Relaxed structures from a DFT study of the gas-phase protolysis Ir(acac)(cod) + CH3OH → Ir(CH3O)(cod) + Hacac; Hacac: acetylacetone (enol), acac: acetylacetonate, cod: 1,5-cyclooctadiene

They can include metastable forms and fragments. Learned potentials proposed many of the starting structures.

The products' complex (14 C, 23 H, 1 Ir and 3 O atoms, singlet), relaxed in ωB97X-D3(BJ):
41
pbc="F F F"
Ir 0.649 -0.417 -0.565
C -2.466 0.467 -0.744
H -1.929 1.386 -1.025
H -3.548 0.616 -0.856
H -2.106 -0.324 -1.42
C -2.087 0.108 0.659
O -0.888 -0.204 0.913
C -3.056 0.114 1.711
H -4.085 0.391 1.485
C -2.726 -0.239 3.001
C -3.707 -0.262 4.129
H -3.36 0.413 4.927
H -4.708 0.041 3.8
H -3.749 -1.278 4.552
O -1.503 -0.591 3.356
C 1.117 1.625 -0.472
H 0.282 2.221 -0.079
C 1.872 0.887 0.493
H 1.534 0.972 1.537
C 3.343 0.531 0.356
H 3.581 -0.185 1.159
H 3.988 1.413 0.525
C 3.648 -0.123 -1.003
H 3.979 0.63 -1.735
H 4.489 -0.827 -0.899
C 2.432 -0.868 -1.548
H 2.517 -1.96 -1.592
C 1.499 -0.277 -2.446
H 0.956 -0.967 -3.103
C 1.553 1.162 -2.926
H 0.6 1.37 -3.438
H 2.346 1.289 -3.687
C 1.732 2.16 -1.766
H 2.798 2.389 -1.607
H 1.262 3.121 -2.031
C -1.082 -2.852 -0.418
H -0.84 -2.903 0.664
H -1.145 -3.896 -0.782
H -2.112 -2.435 -0.495
O -0.141 -2.15 -1.17
H -0.936 -0.548 2.54
